Relaxed structures: Hf3NiN

In Hf3NiN, every N atom was replaced by C, O or P. Each began in the structure of Hf3NiN, and the atoms and the lattice relaxed within its symmetry.

Hf3NiN (Cmcm), relaxed in PBEsol (our DFT code):
{"group": "Cmcm", "cell": {"a": 3.246, "b": 10.859, "c": 8.602}, "sites": [["Hf", "4c", 0, 0.0628, 0.75], ["Hf", "8f", 0, 0.3668, 0.5605], ["N", "4a", 0, 0, 0], ["Ni", "4c", 0, 0.2497, 0.25]]}

Hf3NiN (Cmcm), relaxed in BEEF-vdW (VASP):
{"group": "Cmcm", "cell": {"a": 3.279, "b": 11.008, "c": 8.695}, "sites": [["Hf", "4c", 0, 0.062, 0.75], ["Hf", "8f", 0, 0.3672, 0.5605], ["N", "4a", 0, 0, 0], ["Ni", "4c", 0, 0.2498, 0.25]]}

Hf3NiN (Cmcm), relaxed in HSE06 (our DFT code):
{"group": "Cmcm", "cell": {"a": 3.259, "b": 11.0, "c": 8.68}, "sites": [["Hf", "4c", 0, 0.0642, 0.75], ["Hf", "8f", 0, 0.3681, 0.5629], ["N", "4a", 0, 0, 0], ["Ni", "4c", 0, 0.2477, 0.25]]}

Hf3NiC (Cmcm), relaxed in PBEsol (our DFT code):
{"group": "Cmcm", "cell": {"a": 3.261, "b": 11.036, "c": 8.705}, "sites": [["C", "4a", 0, 0, 0], ["Hf", "4c", 0, 0.0659, 0.75], ["Hf", "8f", 0, 0.3678, 0.5635], ["Ni", "4c", 0, 0.2501, 0.25]]}

Hf3NiC (Cmcm), relaxed in BEEF-vdW (VASP):
{"group": "Cmcm", "cell": {"a": 3.294, "b": 11.188, "c": 8.798}, "sites": [["C", "4a", 0, 0, 0], ["Hf", "4c", 0, 0.0647, 0.75], ["Hf", "8f", 0, 0.3688, 0.5632], ["Ni", "4c", 0, 0.2504, 0.25]]}

Hf3NiC (Cmcm), relaxed in HSE06 (our DFT code):
{"group": "Cmcm", "cell": {"a": 3.275, "b": 11.19, "c": 8.804}, "sites": [["C", "4a", 0, 0, 0], ["Hf", "4c", 0, 0.0668, 0.75], ["Hf", "8f", 0, 0.3698, 0.5655], ["Ni", "4c", 0, 0.249, 0.25]]}

Hf3NiO (Cmcm), relaxed in PBEsol (our DFT code):
{"group": "Cmcm", "cell": {"a": 3.284, "b": 10.696, "c": 8.61}, "sites": [["Hf", "4c", 0, 0.0639, 0.75], ["Hf", "8f", 0, 0.3633, 0.5588], ["Ni", "4c", 0, 0.2452, 0.25], ["O", "4a", 0, 0, 0]]}

Hf3NiO (Cmcm), relaxed in BEEF-vdW (VASP):
{"group": "Cmcm", "cell": {"a": 3.32, "b": 10.855, "c": 8.713}, "sites": [["Hf", "4c", 0, 0.0635, 0.75], ["Hf", "8f", 0, 0.3629, 0.5589], ["Ni", "4c", 0, 0.2455, 0.25], ["O", "4a", 0, 0, 0]]}

Hf3NiO (Cmcm), relaxed in HSE06 (our DFT code):
{"group": "Cmcm", "cell": {"a": 3.297, "b": 10.827, "c": 8.685}, "sites": [["Hf", "4c", 0, 0.0653, 0.75], ["Hf", "8f", 0, 0.3645, 0.5606], ["Ni", "4c", 0, 0.2436, 0.25], ["O", "4a", 0, 0, 0]]}

Hf3NiP (Cmcm), relaxed in PBEsol (our DFT code):
{"group": "Cmcm", "cell": {"a": 3.48, "b": 11.196, "c": 9.282}, "sites": [["Hf", "4c", 0, 0.0798, 0.75], ["Hf", "8f", 0, 0.3504, 0.5765], ["Ni", "4c", 0, 0.2494, 0.25], ["P", "4a", 0, 0, 0]]}

Hf3NiP (Cmcm), relaxed in BEEF-vdW (VASP):
{"group": "Cmcm", "cell": {"a": 3.518, "b": 11.326, "c": 9.379}, "sites": [["Hf", "4c", 0, 0.0784, 0.75], ["Hf", "8f", 0, 0.3512, 0.576], ["Ni", "4c", 0, 0.2499, 0.25], ["P", "4a", 0, 0, 0]]}

Hf3NiP (Cmcm), relaxed in HSE06 (our DFT code):
{"group": "Cmcm", "cell": {"a": 3.501, "b": 11.334, "c": 9.36}, "sites": [["Hf", "4c", 0, 0.0796, 0.75], ["Hf", "8f", 0, 0.352, 0.5783], ["Ni", "4c", 0, 0.2486, 0.25], ["P", "4a", 0, 0, 0]]}

Hf3NiO (Cmcm), held on the lattice of Hf3NiN, relaxed in r2SCAN (our DFT code):
{"group": "Cmcm", "cell": {"a": 3.263, "b": 10.966, "c": 8.648}, "sites": [["Hf", "4c", 0, 0.0637, 0.75], ["Hf", "8f", 0, 0.3627, 0.5601], ["Ni", "4c", 0, 0.2465, 0.25], ["O", "4a", 0, 0, 0]]}

Hf3NiO (Cmcm), held on the lattice of Hf3NiN, relaxed in PBEsol (our DFT code):
{"group": "Cmcm", "cell": {"a": 3.246, "b": 10.859, "c": 8.602}, "sites": [["Hf", "4c", 0, 0.0634, 0.75], ["Hf", "8f", 0, 0.3631, 0.5589], ["Ni", "4c", 0, 0.2463, 0.25], ["O", "4a", 0, 0, 0]]}

Hf3NiO (Cmcm), held on the lattice of Hf3NiN, relaxed in BEEF-vdW (VASP):
{"group": "Cmcm", "cell": {"a": 3.279, "b": 11.008, "c": 8.695}, "sites": [["Hf", "4c", 0, 0.0628, 0.75], ["Hf", "8f", 0, 0.3626, 0.559], ["Ni", "4c", 0, 0.2468, 0.25], ["O", "4a", 0, 0, 0]]}

Hf3NiO (Cmcm), held on the lattice of Hf3NiN, relaxed in HSE06 (our DFT code):
{"group": "Cmcm", "cell": {"a": 3.26, "b": 11.0, "c": 8.679}, "sites": [["Hf", "4c", 0, 0.0645, 0.75], ["Hf", "8f", 0, 0.3644, 0.5606], ["Ni", "4c", 0, 0.2447, 0.25], ["O", "4a", 0, 0, 0]]}
